Relaxed structures from a DFT study of a Si dangling bond (backed by two O and one Si) near the interface of SiO2 on Si(001) (model 2)

They can include metastable forms and reference structures, such as a clean host or a free molecule. Learned potentials proposed many of the starting structures, and made any amorphous part.

A reaction's end (H8O85Si167), relaxed in r2SCAN:
260
Lattice="12.1738 0 0 0 12.1738 0 0.0833 -0.0539 29.9199" pbc="T T T"
H 12.134 8.183 0.056
Si 9.082 6.952 0.215
Si 7.027 10.752 0.546
O 7.867 7.95 0.647
Si 4.111 5.253 0.667
Si 0.939 0.409 0.813
O 8.6 5.592 0.947
H 3.53 1.236 1.127
Si 10.063 3.014 1.092
O 3.872 6.806 1.052
Si 11.177 7.759 1.093
O 2.051 11.425 1.139
Si 4.915 1.766 1.228
Si 0.027 4.098 1.219
Si 10.913 11.646 1.256
Si 7.325 8.843 1.935
O 2.995 9.105 1.881
Si 6.151 0.059 2.217
Si 8.739 4.595 2.239
Si 1.14 2.336 2.293
Si 4.742 3.767 2.372
Si 3.549 7.655 2.41
Si 9.927 1.154 2.48
Si 12.064 6.07 2.463
Si 11.002 9.659 2.464
Si 2.52 10.568 2.452
Si 6.744 4.276 3.537
Si 5.597 8.002 3.501
Si 7.937 0.666 3.636
Si 9.039 9.191 3.616
Si 4.358 11.501 3.615
Si 2.961 3.009 3.679
Si 1.806 6.68 3.701
Si 10.283 5.462 3.822
Si 0.645 10.227 3.826
Si 11.655 1.815 3.872
Si 6.138 6.132 4.895
Si 3.684 1.169 4.974
Si 7.316 2.482 4.99
Si 2.4 4.843 5.049
Si 9.647 7.354 5.042
Si 4.948 9.717 5.012
Si 8.5 10.996 5.014
Si 0.057 12.111 5.127
Si 10.982 3.659 5.156
Si 1.231 8.434 5.165
Si 5.494 1.835 6.348
Si 4.3 5.485 6.306
Si 1.902 0.569 6.415
Si 9.121 3.04 6.422
Si 7.865 6.71 6.401
Si 11.51 7.893 6.429
Si 3.113 9.098 6.4
Si 6.713 10.365 6.402
Si 10.343 11.544 6.399
Si 0.626 4.276 6.484
Si 6.105 0.018 7.735
Si 4.892 3.666 7.713
Si 3.69 7.277 7.743
Si 9.747 1.199 7.756
Si 1.26 2.405 7.768
Si 8.511 4.88 7.76
Si 12.151 6.096 7.814
Si 7.289 8.537 7.765
Si 10.947 9.734 7.777
Si 2.493 10.925 7.77
Si 7.931 0.592 9.107
Si 11.592 1.785 9.112
Si 3.077 3.046 9.11
Si 6.7 4.257 9.12
Si 1.842 6.721 9.117
Si 5.475 7.924 9.129
Si 9.118 9.127 9.122
Si 0.631 10.34 9.109
Si 4.302 11.579 9.117
Si 10.328 5.47 9.15
Si 3.679 1.214 10.486
Si 7.301 2.399 10.462
Si 10.953 3.607 10.457
Si 2.452 4.881 10.452
Si 6.114 6.106 10.471
Si 9.737 7.325 10.489
Si 1.235 8.543 10.501
Si 4.881 9.765 10.486
Si 8.538 10.955 10.486
Si 0.032 12.143 10.504
Si 9.13 2.972 11.811
Si 0.609 4.258 11.781
Si 4.288 5.49 11.807
Si 6.708 10.378 11.837
Si 1.869 0.579 11.866
Si 5.496 1.802 11.86
Si 7.923 6.737 11.852
Si 11.556 7.949 11.851
Si 3.053 9.196 11.858
Si 10.375 11.514 11.864
Si 1.257 2.452 13.134
Si 8.514 4.832 13.096
Si 12.133 6.077 13.122
Si 3.704 7.343 13.127
Si 9.727 1.147 13.204
Si 4.917 3.668 13.169
Si 7.365 8.611 13.214
Si 10.99 9.735 13.318
Si 2.439 10.958 13.336
Si 6.045 12.138 13.255
Si 1.818 6.742 14.359
Si 11.611 1.806 14.452
Si 3.091 3.054 14.489
Si 6.75 4.274 14.529
Si 10.287 5.437 14.467
Si 5.529 7.971 14.499
Si 7.885 0.53 14.585
Si 9.148 9.177 14.701
Si 4.274 11.515 14.735
Si 0.61 10.366 14.757
Si 2.558 4.996 15.686
Si 10.99 3.611 15.782
Si 6.365 6.217 15.806
Si 3.672 1.297 15.942
Si 7.411 2.445 15.85
Si 9.419 7.127 15.872
Si 1.178 8.361 15.937
Si 12.162 0.16 16.025
Si 4.867 9.587 16.098
Si 8.495 11 16.145
O 7.882 6.662 16.423
Si 0.631 4.499 16.955
Si 4.235 6.058 17.021
Si 11.52 7.31 17.108
Si 5.564 1.992 17.183
Si 9.363 2.614 17.183
Si 10.107 0.282 17.25
Si 1.813 0.937 17.344
Si 3.214 8.245 17.265
Si 6.755 9.969 17.519
O 12.145 5.874 17.596
O 5.323 3.353 18.039
H 2.184 11.979 18.231
O 5.971 0.853 18.259
Si 1.497 3.03 18.523
O 11.41 8.142 18.496
O 9.142 3.395 18.636
Si 4.308 4.434 18.692
O 2.962 8.565 18.865
Si 6.007 11.602 19.009
O 2.924 3.646 19.051
O 9.875 10.144 19.164
O 8.886 7.77 19.252
Si 7.362 8.417 19.308
Si 10.464 11.633 19.402
Si 10.251 8.618 19.493
O 6.26 7.237 19.571
O 4.52 11.324 19.609
O 0.517 2.941 19.814
O 12.035 11.637 19.858
O 4.985 4.967 20.054
Si 8.914 3.215 20.234
O 7.028 11.72 20.264
O 7.901 1.985 20.478
Si 2.891 8.3 20.46
H 7.376 9.312 20.468
O 9.625 0.047 20.662
Si 5.386 6.415 20.68
O 2.311 -0.032 20.777
O 10.328 2.874 20.936
O 3.948 7.157 20.918
O 1.38 7.94 20.901
Si 8.1 0.476 21.021
O 8.259 4.499 20.984
O 10.904 8.598 20.963
Si 3.646 11.23 20.957
Si 11.909 2.733 21.202
O 3.267 9.678 21.228
Si 0.737 12.063 21.164
Si 12.151 7.88 21.702
O 0.167 1.278 21.756
O 11.722 6.327 21.789
O 6.289 5.961 21.964
O 5.836 8.731 22.211
O 4.524 11.703 22.223
O 0.124 3.809 22.327
Si 7.336 4.767 22.303
O 0.647 10.941 22.299
H 4.943 9.049 22.375
H 7.912 0.376 22.471
O 6.609 3.374 22.743
Si 12.012 5.259 22.953
H 6.176 8.502 23.083
O 0.07 8.594 23.166
O 8.237 5.21 23.587
Si 12.207 10.169 23.559
O 1.153 5.775 23.718
Si 4.582 -0.008 23.763
O 4.967 1.552 23.759
O 10.704 10.732 23.793
O 10.812 5.292 24.019
Si 6.119 2.62 24.091
O 3.126 11.894 24.418
Si 9.42 4.778 24.611
O 5.684 11.355 24.615
O 9.543 3.163 24.722
O 7.325 1.83 24.846
O 8.195 10.647 24.774
O 0.962 10.439 24.868
O 3.246 5.224 25.018
O 5.618 6.362 24.979
O 6.349 8.858 25.002
Si 9.722 11.089 25.027
O 5.495 3.741 25.065
O 9.671 0.53 25.235
Si 1.659 5.401 25.191
Si 8.835 1.905 25.444
Si 6.724 10.396 25.365
Si 4.753 5.091 25.498
Si 2.376 10.95 25.487
O 0.986 3.975 25.613
Si 6.053 7.584 25.943
O 3.319 9.69 25.881
O 9.199 5.448 26.074
O 1.286 6.623 26.193
O 10.291 10.166 26.225
O 2.925 2.448 26.55
O 0.46 1.55 26.811
Si 1.39 2.902 26.767
O 7.381 7.228 26.782
O 2.137 11.729 26.879
O 8.777 2.23 27.023
O 4.855 7.906 26.971
O 6.662 10.546 26.991
O 4.751 5.153 27.115
H 3.633 2.63 27.178
Si 8.295 5.998 27.297
Si 3.722 8.999 27.301
O 12.009 8.496 27.493
Si 1.085 7.428 27.587
Si 11.118 9.867 27.571
Si 0.897 0.222 27.666
O 7.322 4.786 27.78
O 11.991 11.208 27.845
O 2.413 8.302 27.938
O 5.429 2.911 28.084
O 1.158 3.679 28.149
Si 5.781 4.499 28.16
O 5.494 0.296 28.275
O 4.404 10.064 28.326
Si 5.823 10.871 28.372
O 9.283 0.15 28.495
Si 8.878 1.72 28.537
O 9.184 6.563 28.532
O 0.915 6.27 28.725
O 9.997 9.781 28.764
Si 5.863 1.673 29.052
O 1.275 0.734 29.159
O 7.458 1.817 29.298
Si 1.314 4.783 29.298
O 9.878 2.649 29.401
O 5.497 5.126 29.612
Si 9.391 11.093 29.586
O 2.886 4.728 29.75

A reaction's end (H8O85Si167), relaxed in r2SCAN:
260
Lattice="12.1738 0 0 0 12.1738 0 0.0833 -0.0539 29.9199" pbc="T T T"
H 12.129 8.18 0.05
Si 9.074 6.95 0.2
Si 7.03 10.748 0.532
Si 4.111 5.248 0.658
O 7.857 7.936 0.652
Si 0.937 0.406 0.809
O 8.607 5.578 0.922
O 3.865 6.798 1.049
H 3.529 1.231 1.112
Si 10.064 3.009 1.083
Si 11.169 7.755 1.084
O 2.047 11.421 1.136
Si 4.914 1.76 1.213
Si 0.028 4.097 1.211
Si 10.912 11.642 1.251
Si 7.319 8.841 1.93
O 2.988 9.099 1.879
Si 6.15 0.053 2.205
Si 8.737 4.591 2.224
Si 1.136 2.334 2.289
Si 4.739 3.759 2.362
Si 3.543 7.648 2.407
Si 2.515 10.563 2.448
Si 9.924 1.149 2.474
Si 12.058 6.067 2.456
Si 10.997 9.654 2.458
Si 6.742 4.271 3.527
Si 5.591 7.998 3.498
Si 7.932 0.66 3.628
Si 9.034 9.186 3.612
Si 4.356 11.495 3.608
Si 2.96 3.004 3.672
Si 1.799 6.674 3.697
Si 10.277 5.457 3.814
Si 0.639 10.221 3.821
Si 11.65 1.811 3.867
Si 6.132 6.124 4.89
Si 3.68 1.162 4.969
Si 7.311 2.476 4.983
Si 2.394 4.836 5.045
Si 9.641 7.348 5.038
Si 4.941 9.711 5.008
Si 8.494 10.991 5.01
Si 0.051 12.105 5.123
Si 10.975 3.653 5.151
Si 1.224 8.428 5.162
Si 5.49 1.827 6.344
Si 4.294 5.477 6.302
Si 1.897 0.561 6.412
Si 9.115 3.031 6.42
Si 7.859 6.701 6.398
Si 11.503 7.885 6.427
Si 3.106 9.091 6.397
Si 6.707 10.357 6.398
Si 10.337 11.537 6.397
Si 0.62 4.268 6.48
Si 6.098 0.009 7.732
Si 4.885 3.656 7.711
Si 3.682 7.269 7.74
Si 9.741 1.19 7.757
Si 1.254 2.396 7.766
Si 8.503 4.87 7.759
Si 12.145 6.086 7.813
Si 7.282 8.528 7.763
Si 10.94 9.726 7.775
Si 2.486 10.917 7.769
Si 7.923 0.58 9.107
Si 11.587 1.774 9.113
Si 3.071 3.035 9.111
Si 6.691 4.246 9.12
Si 1.835 6.711 9.117
Si 5.467 7.914 9.127
Si 9.111 9.117 9.12
Si 0.624 10.329 9.109
Si 4.296 11.569 9.116
Si 10.322 5.457 9.15
Si 3.672 1.2 10.488
Si 7.291 2.386 10.462
Si 10.947 3.594 10.46
Si 2.445 4.871 10.453
Si 6.102 6.096 10.471
Si 9.729 7.313 10.485
Si 1.228 8.533 10.502
Si 4.873 9.754 10.487
Si 8.529 10.942 10.487
Si 12.199 12.13 10.507
Si 9.119 2.954 11.81
Si 0.605 4.244 11.784
Si 4.277 5.48 11.813
Si 7.913 6.727 11.847
Si 11.547 7.935 11.849
Si 6.699 10.364 11.841
Si 1.864 0.561 11.871
Si 5.487 1.788 11.866
Si 3.047 9.183 11.863
Si 10.366 11.5 11.867
Si 1.254 2.436 13.136
Si 8.502 4.821 13.085
Si 12.126 6.066 13.123
Si 3.692 7.333 13.139
Si 9.713 1.13 13.21
Si 4.903 3.654 13.174
Si 7.354 8.596 13.218
Si 10.981 9.717 13.319
Si 2.436 10.94 13.348
Si 6.038 12.123 13.263
Si 11.603 1.79 14.446
Si 1.804 6.731 14.372
Si 3.083 3.034 14.502
Si 6.743 4.265 14.521
Si 10.273 5.423 14.456
Si 5.522 7.955 14.511
Si 7.873 0.51 14.603
Si 9.137 9.16 14.703
Si 0.601 10.341 14.76
Si 4.273 11.495 14.751
Si 2.541 4.979 15.693
Si 7.404 2.445 15.846
Si 10.977 3.6 15.768
Si 6.353 6.195 15.815
Si 9.403 7.105 15.865
Si 12.149 0.137 16.013
Si 3.671 1.277 15.963
Si 1.161 8.342 15.962
Si 4.866 9.563 16.12
Si 8.486 10.973 16.166
O 7.869 6.647 16.431
Si 0.605 4.489 16.953
Si 4.223 6.022 17.034
Si 11.485 7.292 17.12
Si 5.573 1.988 17.193
Si 9.359 2.608 17.176
Si 10.102 0.27 17.25
Si 1.792 0.903 17.338
Si 3.211 8.217 17.282
O 12.119 5.86 17.609
Si 6.751 9.937 17.569
O 5.311 3.32 18.089
O 6.064 0.847 18.238
H 2.154 11.949 18.234
Si 1.447 2.989 18.502
O 11.323 8.126 18.499
O 9.158 3.403 18.626
Si 4.258 4.387 18.706
O 2.995 8.542 18.881
O 2.879 3.587 19.028
Si 6.018 11.613 19.011
O 9.859 10.17 19.22
O 6.287 7.015 19.444
O 8.832 7.828 19.399
Si 7.263 8.325 19.355
Si 10.478 11.654 19.412
Si 10.228 8.642 19.547
O 4.525 11.412 19.613
O 0.46 2.9 19.786
O 12.048 11.662 19.867
O 4.848 4.911 20.115
Si 8.907 3.238 20.221
O 7.057 11.715 20.284
O 7.88 2.01 20.445
Si 2.952 8.334 20.49
Si 5.386 6.344 20.639
O 9.64 0.1 20.661
O 2.321 0.037 20.799
O 6.893 9.076 20.754
O 1.455 7.91 20.939
H 7.089 10.018 20.854
Si 8.119 0.526 21.02
O 10.301 2.89 20.959
O 8.247 4.519 20.963
O 4.088 7.27 20.959
O 10.977 8.643 20.968
Si 3.651 11.284 20.965
Si 11.886 2.737 21.2
O 3.247 9.747 21.2
Si 0.747 12.092 21.178
Si 12.206 7.896 21.712
O 0.144 1.291 21.776
O 11.732 6.355 21.787
O 6.301 5.981 21.935
O 4.557 11.736 22.217
O 0.134 3.833 22.29
Si 7.341 4.785 22.297
O 0.668 10.957 22.298
H 7.926 0.429 22.469
O 6.602 3.397 22.73
Si 12.021 5.273 22.939
O 0.116 8.611 23.176
O 8.248 5.206 23.577
Si 12.227 10.188 23.561
O 1.164 5.778 23.707
Si 4.595 0.014 23.763
O 4.967 1.579 23.756
H 8.933 8.037 23.808
O 10.72 10.744 23.782
O 10.823 5.292 24.005
H 9.647 7.929 23.981
Si 6.126 2.638 24.084
O 3.136 11.913 24.41
Si 9.432 4.784 24.604
O 5.705 11.395 24.614
O 9.562 3.17 24.72
O 7.343 1.843 24.819
O 8.205 10.665 24.755
O 5.621 6.358 24.95
O 6.339 8.882 24.949
O 0.968 10.472 24.874
O 3.252 5.212 25.004
Si 9.732 11.095 25.016
O 5.514 3.75 25.073
O 9.684 0.537 25.226
Si 1.667 5.397 25.179
Si 6.731 10.399 25.339
Si 8.846 1.911 25.433
Si 4.76 5.1 25.49
Si 2.39 10.97 25.484
O 0.99 3.972 25.598
Si 6.061 7.604 25.878
O 3.326 9.706 25.869
O 9.211 5.453 26.065
O 1.293 6.616 26.185
O 10.302 10.171 26.214
O 2.926 2.447 26.556
O 7.391 7.247 26.724
O 0.462 1.552 26.806
Si 1.389 2.905 26.759
O 4.867 7.909 26.926
O 2.155 11.745 26.88
O 8.773 2.229 27.014
O 6.677 10.547 26.97
O 4.742 5.16 27.107
H 3.637 2.654 27.171
Si 8.29 6.022 27.268
Si 3.739 8.998 27.275
O 12.023 8.499 27.481
Si 1.099 7.429 27.575
Si 11.129 9.869 27.558
Si 0.906 0.226 27.661
O 7.316 4.812 27.758
O 12.004 11.207 27.837
O 2.431 8.298 27.917
O 5.439 2.918 28.073
O 1.147 3.69 28.136
Si 5.781 4.511 28.146
O 5.506 0.297 28.259
O 4.421 10.057 28.308
Si 5.837 10.87 28.348
O 9.287 0.149 28.486
Si 8.88 1.718 28.527
O 9.166 6.587 28.513
O 0.926 6.278 28.721
O 10.008 9.781 28.752
Si 5.868 1.675 29.036
O 1.274 0.738 29.158
O 7.462 1.817 29.292
Si 1.316 4.786 29.288
O 9.883 2.645 29.392
O 5.497 5.127 29.604
Si 9.396 11.09 29.574
O 2.887 4.719 29.741

A reaction's end (H8O85Si167), relaxed in HSE06:
260
Lattice="12.1738 0 0 0 12.1738 0 0.0833 -0.0539 29.9199" pbc="T T T"
H 12.103 8.157 0.074
Si 9.051 6.937 0.232
Si 7.035 10.741 0.563
Si 4.111 5.25 0.687
O 7.839 7.92 0.692
Si 0.937 0.401 0.842
O 8.6 5.565 0.957
Si 10.056 3.003 1.113
O 3.899 6.799 1.089
Si 11.148 7.743 1.114
H 3.527 1.223 1.176
Si 0.015 4.091 1.241
O 2.05 11.423 1.172
Si 4.914 1.75 1.251
Si 10.917 11.635 1.292
O 2.992 9.096 1.907
Si 7.316 8.837 1.964
Si 6.156 0.046 2.234
Si 1.134 2.333 2.31
Si 8.738 4.584 2.259
Si 4.746 3.756 2.385
Si 3.549 7.65 2.436
Si 9.927 1.145 2.504
Si 12.05 6.062 2.484
Si 10.996 9.643 2.488
Si 2.519 10.557 2.475
Si 5.593 8.002 3.529
Si 6.743 4.266 3.554
Si 9.034 9.183 3.638
Si 4.361 11.49 3.63
Si 7.936 0.655 3.654
Si 2.962 3.001 3.687
Si 1.798 6.671 3.714
Si 10.276 5.453 3.842
Si 0.641 10.213 3.843
Si 11.653 1.81 3.889
Si 6.136 6.122 4.909
Si 3.684 1.16 4.982
Si 7.313 2.472 5.004
Si 4.945 9.713 5.034
Si 8.497 10.989 5.031
Si 2.396 4.833 5.057
Si 9.641 7.346 5.058
Si 0.053 12.1 5.137
Si 10.978 3.65 5.171
Si 1.228 8.422 5.18
Si 4.296 5.474 6.313
Si 1.901 0.558 6.421
Si 5.491 1.824 6.357
Si 9.118 3.027 6.434
Si 7.861 6.698 6.415
Si 11.506 7.881 6.44
Si 3.109 9.088 6.412
Si 6.712 10.356 6.417
Si 10.342 11.533 6.41
Si 0.624 4.266 6.493
Si 6.102 0.008 7.744
Si 4.888 3.655 7.719
Si 3.686 7.265 7.748
Si 9.746 1.187 7.765
Si 1.258 2.393 7.772
Si 8.507 4.867 7.769
Si 12.148 6.084 7.822
Si 7.285 8.525 7.774
Si 10.944 9.722 7.785
Si 2.489 10.915 7.776
Si 7.929 0.578 9.111
Si 11.593 1.772 9.116
Si 3.075 3.032 9.114
Si 6.694 4.243 9.125
Si 1.84 6.71 9.12
Si 5.47 7.911 9.133
Si 9.115 9.113 9.126
Si 0.628 10.327 9.113
Si 4.298 11.567 9.12
Si 10.325 5.455 9.155
Si 3.676 1.198 10.488
Si 7.296 2.382 10.461
Si 10.952 3.592 10.457
Si 2.45 4.869 10.451
Si 6.108 6.094 10.472
Si 9.734 7.311 10.488
Si 1.233 8.53 10.502
Si 4.877 9.752 10.486
Si 8.535 10.94 10.487
Si 0.029 12.128 10.505
Si 9.127 2.951 11.803
Si 0.609 4.244 11.778
Si 4.282 5.477 11.807
Si 7.918 6.724 11.846
Si 11.553 7.934 11.847
Si 6.702 10.364 11.833
Si 1.867 0.559 11.866
Si 5.494 1.784 11.859
Si 3.051 9.182 11.858
Si 10.373 11.496 11.862
Si 1.256 2.436 13.124
Si 8.509 4.814 13.076
Si 12.132 6.063 13.117
Si 3.697 7.331 13.126
Si 9.72 1.127 13.197
Si 4.913 3.652 13.161
Si 7.359 8.598 13.206
Si 10.99 9.717 13.313
Si 2.438 10.939 13.337
Si 6.041 12.119 13.254
Si 11.607 1.786 14.431
Si 10.28 5.414 14.444
Si 1.811 6.735 14.359
Si 3.09 3.033 14.477
Si 6.752 4.255 14.51
Si 5.525 7.956 14.493
Si 7.882 0.507 14.581
Si 9.142 9.162 14.686
Si 4.273 11.493 14.736
Si 0.611 10.341 14.755
Si 2.555 4.978 15.663
Si 7.409 2.429 15.833
Si 10.98 3.589 15.757
Si 6.367 6.197 15.785
Si 9.41 7.104 15.838
Si 3.671 1.28 15.938
Si 12.162 0.142 15.998
Si 1.168 8.339 15.954
Si 4.867 9.562 16.098
Si 8.496 10.978 16.14
O 7.88 6.645 16.4
Si 0.622 4.48 16.917
Si 4.239 6.029 16.992
Si 11.489 7.278 17.097
Si 10.114 0.268 17.225
Si 5.569 1.979 17.173
Si 9.36 2.591 17.162
Si 1.801 0.922 17.324
Si 3.22 8.209 17.268
Si 6.754 9.954 17.521
O 12.123 5.844 17.556
O 5.327 3.334 18.038
O 6.006 0.841 18.235
H 2.171 11.975 18.223
Si 1.475 3.014 18.486
O 11.333 8.064 18.497
O 9.136 3.353 18.622
Si 4.288 4.402 18.664
O 3.008 8.486 18.878
O 2.91 3.613 18.996
Si 6.025 11.602 19.002
O 9.948 10.163 19.14
Si 7.297 8.399 19.336
O 8.848 7.866 19.399
Si 10.512 11.654 19.385
O 6.286 7.117 19.488
Si 10.263 8.642 19.535
O 4.545 11.364 19.626
O 0.506 2.959 19.782
O 12.078 11.703 19.849
O 4.9 4.933 20.063
Si 8.922 3.195 20.222
O 7.077 11.697 20.234
O 7.916 1.968 20.496
Si 2.957 8.302 20.488
H 7.042 9.24 20.519
O 9.66 0.054 20.639
Si 5.407 6.354 20.629
O 2.343 0.01 20.806
O 10.339 2.88 20.921
O 11.036 8.676 20.939
Si 8.134 0.454 21.007
O 8.262 4.477 20.967
O 4.104 7.256 20.982
O 1.473 7.872 20.951
Si 3.666 11.252 20.969
Si 11.92 2.768 21.182
O 3.251 9.717 21.191
Si 0.765 12.113 21.17
Si 12.218 7.904 21.715
O 0.203 1.332 21.754
O 11.719 6.377 21.814
O 6.331 5.978 21.92
O 4.555 11.684 22.239
O 0.123 3.861 22.289
Si 7.349 4.754 22.286
O 0.633 11.004 22.308
H 7.947 0.323 22.454
O 6.574 3.391 22.717
O 8.447 8.243 22.667
H 7.647 7.78 22.925
Si 11.998 5.289 22.955
O 0.141 8.637 23.167
H 8.455 9.023 23.226
O 8.228 5.167 23.587
Si 12.228 10.204 23.563
O 4.976 1.552 23.743
O 1.131 5.781 23.744
Si 4.61 -0.011 23.772
O 10.712 10.725 23.821
O 10.797 5.285 24.015
Si 6.107 2.638 24.073
O 3.166 11.901 24.446
Si 9.415 4.779 24.623
O 5.735 11.386 24.621
O 7.327 1.875 24.829
O 9.558 3.169 24.772
O 8.216 10.584 24.782
O 0.975 10.491 24.87
O 5.463 3.746 25.041
O 3.22 5.229 25.033
O 5.594 6.357 24.969
O 6.314 8.867 24.988
Si 9.728 11.085 25.049
O 9.629 0.522 25.235
Si 1.637 5.406 25.212
Si 6.726 10.38 25.373
Si 8.822 1.912 25.459
Si 4.731 5.091 25.494
Si 2.386 10.975 25.505
O 0.967 3.983 25.645
Si 6.027 7.588 25.918
O 3.303 9.707 25.914
O 9.178 5.465 26.075
O 1.269 6.624 26.218
O 10.301 10.188 26.259
O 2.905 2.453 26.558
Si 1.377 2.911 26.793
O 7.354 7.231 26.76
O 0.446 1.562 26.857
O 2.136 11.76 26.89
O 8.753 2.2 27.043
O 4.832 7.894 26.954
O 6.668 10.544 26.997
O 4.739 5.133 27.109
H 3.616 2.618 27.183
Si 8.265 6.011 27.294
Si 3.718 8.993 27.313
O 12.013 8.505 27.52
Si 1.081 7.43 27.609
Si 11.126 9.876 27.6
Si 0.899 0.23 27.695
O 7.3 4.793 27.774
O 12.006 11.208 27.874
O 2.413 8.295 27.955
O 5.422 2.899 28.101
O 1.171 3.689 28.177
Si 5.765 4.489 28.159
O 5.49 0.279 28.297
O 4.425 10.037 28.341
Si 5.833 10.858 28.382
O 9.288 0.15 28.539
O 9.133 6.574 28.545
Si 8.865 1.711 28.562
O 0.908 6.275 28.748
O 10.008 9.788 28.791
Si 5.851 1.659 29.066
O 1.275 0.726 29.191
O 7.443 1.8 29.316
Si 1.304 4.791 29.325
O 9.853 2.65 29.426
O 5.475 5.114 29.609
Si 9.398 11.09 29.619
O 2.864 4.744 29.805
